Relaxed structures: Ag2PtF6

Shear strain was applied to Ag2PtF6 between [1-100] and [0001]. The strain is the decrease of the right angle between them, in hundredths of a radian. Indices refer to the conventional cell of the ordered crystal (R-3). Only the atoms relaxed in the strained cells.

Ag2PtF6 (R-3), relaxed in PBEsol (our DFT code):
{"group": "R-3", "cell": {"a": 6.051, "c": 12.31}, "sites": [["Ag", "6c", 0, 0, 0.2883], ["F", "18f", 0.0327, 0.7425, 0.082], ["Pt", "3a", 0, 0, 0]]}

Ag2PtF6 (R-3), relaxed in WC (Quantum ESPRESSO):
{"group": "R-3", "cell": {"a": 6.04, "c": 12.319}, "sites": [["Ag", "6c", 0, 0, 0.2874], ["F", "18f", 0.0337, 0.7422, 0.082], ["Pt", "3a", 0, 0, 0]]}

Ag2PtF6 (R-3), relaxed in r2SCAN+SOC (our DFT code):
{"group": "R-3", "cell": {"a": 6.054, "c": 12.092}, "sites": [["Ag", "6c", 0, 0, 0.2835], ["F", "18f", 0.0406, 0.749, 0.085], ["Pt", "3a", 0, 0, 0]]}

Ag2PtF6 (R-3), relaxed in HSE06 (VASP) (doubtful: it relaxed to a cell whose proportions differ from the given one's by over 8%):
{"group": "R-3", "cell": {"a": 6.102, "c": 13.444}, "sites": [["Ag", "6c", 0, 0, 0.267], ["F", "18f", 0.0307, 0.7506, 0.079], ["Pt", "3a", 0, 0, 0]]}

Ag2PtF6 (R-3), relaxed in LDA (SIESTA) (doubtful: it relaxed to a cell whose proportions differ from the given one's by over 8%):
{"group": "R-3", "cell": {"a": 6.033, "c": 10.894}, "sites": [["Ag", "6c", 0, 0, 0.3007], ["F", "18f", 0.0336, 0.7399, 0.0895], ["Pt", "3a", 0, 0, 0]]}

Ag2PtF6 (R-3), +0.75% shear strain between [1-100] and [0001], relaxed in r2SCAN (our DFT code):
{"group": "P-1", "cell": {"a": 5.31, "b": 5.34, "c": 5.34, "alpha": 69.06, "beta": 69.28, "gamma": 69.28}, "sites": [["Ag", "2i", 0.2832, 0.2841, 0.2836], ["F", "2i", 0.1264, 0.3355, 0.7933], ["F", "2i", 0.206, 0.8748, 0.6652], ["F", "2i", 0.3365, 0.7929, 0.1261], ["Pt", "1a", 0, 0, 0]]}

Ag2PtF6 (R-3), +0.75% shear strain between [1-100] and [0001], relaxed in PBEsol (our DFT code):
{"group": "P-1", "cell": {"a": 5.369, "b": 5.399, "c": 5.399, "alpha": 68.17, "beta": 68.38, "gamma": 68.38}, "sites": [["Ag", "2i", 0.2876, 0.2889, 0.2885], ["F", "2i", 0.1157, 0.3391, 0.7919], ["F", "2i", 0.2071, 0.8862, 0.6611], ["F", "2i", 0.3406, 0.7907, 0.1145], ["Pt", "1a", 0, 0, 0]]}

Ag2PtF6 (R-3), +0.75% shear strain between [1-100] and [0001], relaxed in r2SCAN+SOC (our DFT code):
{"group": "P-1", "cell": {"a": 5.314, "b": 5.344, "c": 5.344, "alpha": 69.02, "beta": 69.24, "gamma": 69.24}, "sites": [["Ag", "2i", 0.2832, 0.2841, 0.2836], ["F", "2i", 0.126, 0.3359, 0.7934], ["F", "2i", 0.206, 0.8751, 0.6648], ["F", "2i", 0.3369, 0.7929, 0.1258], ["Pt", "1a", 0, 0, 0]]}

Ag2PtF6 (R-3), +0.75% shear strain between [1-100] and [0001], relaxed in HSE06 (VASP) (doubtful: it relaxed to a cell whose proportions differ from the given one's by over 8%):
{"group": "P-1", "cell": {"a": 5.683, "b": 5.714, "c": 5.714, "alpha": 64.48, "beta": 64.68, "gamma": 64.68}, "sites": [["Ag", "2i", 0.2624, 0.2658, 0.2644], ["F", "2i", 0.1124, 0.3271, 0.8009], ["F", "2i", 0.1975, 0.8921, 0.6716], ["F", "2i", 0.3297, 0.7964, 0.1092], ["Pt", "1a", 0, 0, 0]]}

Ag2PtF6 (R-3), +0.75% shear strain between [1-100] and [0001], relaxed in LDA (SIESTA) (doubtful: it relaxed to a cell whose proportions differ from the given one's by over 8%):
{"group": "P-1", "cell": {"a": 5.012, "b": 5.04, "c": 5.04, "alpha": 73.54, "beta": 73.78, "gamma": 73.78}, "sites": [["Ag", "2i", 0.3005, 0.3015, 0.3008], ["F", "2i", 0.1232, 0.3498, 0.796], ["F", "2i", 0.2039, 0.8781, 0.6511], ["F", "2i", 0.3504, 0.7954, 0.1236], ["Pt", "1a", 0, 0, 0]]}

Ag2PtF6 (R-3), +1.5% shear strain between [1-100] and [0001], relaxed in r2SCAN (our DFT code):
{"group": "P-1", "cell": {"a": 5.29, "b": 5.35, "c": 5.35, "alpha": 68.91, "beta": 69.35, "gamma": 69.35}, "sites": [["Ag", "2i", 0.2828, 0.2846, 0.2837], ["F", "2i", 0.1268, 0.3354, 0.7932], ["F", "2i", 0.2053, 0.8754, 0.666], ["F", "2i", 0.3375, 0.7924, 0.1263], ["Pt", "1a", 0, 0, 0]]}

Ag2PtF6 (R-3), +1.5% shear strain between [1-100] and [0001], relaxed in PBEsol (our DFT code):
{"group": "P-1", "cell": {"a": 5.349, "b": 5.409, "c": 5.409, "alpha": 68.02, "beta": 68.45, "gamma": 68.45}, "sites": [["Ag", "2i", 0.2869, 0.2895, 0.2887], ["F", "2i", 0.1167, 0.3387, 0.792], ["F", "2i", 0.2061, 0.8871, 0.6618], ["F", "2i", 0.3416, 0.7897, 0.1143], ["Pt", "1a", 0, 0, 0]]}

Ag2PtF6 (R-3), +1.5% shear strain between [1-100] and [0001], relaxed in r2SCAN+SOC (our DFT code):
{"group": "P-1", "cell": {"a": 5.295, "b": 5.354, "c": 5.354, "alpha": 68.87, "beta": 69.31, "gamma": 69.31}, "sites": [["Ag", "2i", 0.2827, 0.2846, 0.2836], ["F", "2i", 0.1265, 0.3358, 0.7933], ["F", "2i", 0.2054, 0.8758, 0.6656], ["F", "2i", 0.3378, 0.7924, 0.126], ["Pt", "1a", 0, 0, 0]]}

Ag2PtF6 (R-3), +1.5% shear strain between [1-100] and [0001], relaxed in HSE06 (VASP) (doubtful: it relaxed to a cell whose proportions differ from the given one's by over 8%):
{"group": "P-1", "cell": {"a": 5.662, "b": 5.725, "c": 5.725, "alpha": 64.35, "beta": 64.75, "gamma": 64.75}, "sites": [["Ag", "2i", 0.2608, 0.2677, 0.2641], ["F", "2i", 0.1151, 0.3258, 0.8033], ["F", "2i", 0.1958, 0.8947, 0.6713], ["F", "2i", 0.3305, 0.7926, 0.1093], ["Pt", "1a", 0, 0, 0]]}

Ag2PtF6 (R-3), +1.5% shear strain between [1-100] and [0001], relaxed in LDA (SIESTA) (doubtful: it relaxed to a cell whose proportions differ from the given one's by over 8%):
{"group": "P-1", "cell": {"a": 4.993, "b": 5.05, "c": 5.05, "alpha": 73.37, "beta": 73.86, "gamma": 73.86}, "sites": [["Ag", "2i", 0.3005, 0.3022, 0.3003], ["F", "2i", 0.1226, 0.3503, 0.7966], ["F", "2i", 0.2048, 0.8791, 0.652], ["F", "2i", 0.3509, 0.7959, 0.1248], ["Pt", "1a", 0, 0, 0]]}

Ag2PtF6 (R-3), +2.25% shear strain between [1-100] and [0001], relaxed in r2SCAN (our DFT code):
{"group": "P-1", "cell": {"a": 5.271, "b": 5.36, "c": 5.36, "alpha": 68.77, "beta": 69.42, "gamma": 69.42}, "sites": [["Ag", "2i", 0.2824, 0.285, 0.2837], ["F", "2i", 0.1273, 0.3354, 0.7929], ["F", "2i", 0.2046, 0.876, 0.6669], ["F", "2i", 0.3384, 0.7919, 0.1264], ["Pt", "1a", 0, 0, 0]]}

Ag2PtF6 (R-3), +2.25% shear strain between [1-100] and [0001], relaxed in PBEsol (our DFT code):
{"group": "P-1", "cell": {"a": 5.329, "b": 5.419, "c": 5.419, "alpha": 67.88, "beta": 68.52, "gamma": 68.52}, "sites": [["Ag", "2i", 0.2863, 0.29, 0.2889], ["F", "2i", 0.1177, 0.3383, 0.7919], ["F", "2i", 0.2051, 0.8878, 0.6625], ["F", "2i", 0.3428, 0.7887, 0.114], ["Pt", "1a", 0, 0, 0]]}

Ag2PtF6 (R-3), +2.25% shear strain between [1-100] and [0001], relaxed in WC (Quantum ESPRESSO):
{"group": "P-1", "cell": {"a": 5.322, "b": 5.412, "c": 5.412, "alpha": 67.87, "beta": 68.52, "gamma": 68.52}, "sites": [["Ag", "2i", 0.2857, 0.2893, 0.2884], ["F", "2i", 0.1187, 0.3387, 0.7905], ["F", "2i", 0.2061, 0.8868, 0.6621], ["F", "2i", 0.3432, 0.7875, 0.1149], ["Pt", "1a", 0, 0, 0]]}

Ag2PtF6 (R-3), +2.25% shear strain between [1-100] and [0001], relaxed in r2SCAN+SOC (our DFT code):
{"group": "P-1", "cell": {"a": 5.275, "b": 5.364, "c": 5.364, "alpha": 68.72, "beta": 69.38, "gamma": 69.38}, "sites": [["Ag", "2i", 0.2823, 0.2851, 0.2837], ["F", "2i", 0.1269, 0.3357, 0.7931], ["F", "2i", 0.2047, 0.8764, 0.6665], ["F", "2i", 0.3388, 0.7919, 0.1261], ["Pt", "1a", 0, 0, 0]]}

Ag2PtF6 (R-3), +2.25% shear strain between [1-100] and [0001], relaxed in HSE06 (VASP) (doubtful: it relaxed to a cell whose proportions differ from the given one's by over 8%):
{"group": "P-1", "cell": {"a": 5.641, "b": 5.735, "c": 5.735, "alpha": 64.22, "beta": 64.81, "gamma": 64.81}, "sites": [["Ag", "2i", 0.2546, 0.283, 0.2537], ["F", "2i", 0.1392, 0.3086, 0.844], ["F", "2i", 0.1989, 0.9194, 0.6593], ["F", "2i", 0.3171, 0.7521, 0.1238], ["Pt", "1a", 0, 0, 0]]}

Ag2PtF6 (R-3), +2.25% shear strain between [1-100] and [0001], relaxed in LDA (SIESTA) (doubtful: it relaxed to a cell whose proportions differ from the given one's by over 8%):
{"group": "P-1", "cell": {"a": 4.974, "b": 5.059, "c": 5.059, "alpha": 73.21, "beta": 73.94, "gamma": 73.94}, "sites": [["Ag", "2i", 0.2999, 0.3026, 0.3005], ["F", "2i", 0.123, 0.3502, 0.7959], ["F", "2i", 0.2035, 0.8798, 0.6527], ["F", "2i", 0.3521, 0.7953, 0.1247], ["Pt", "1a", 0, 0, 0]]}
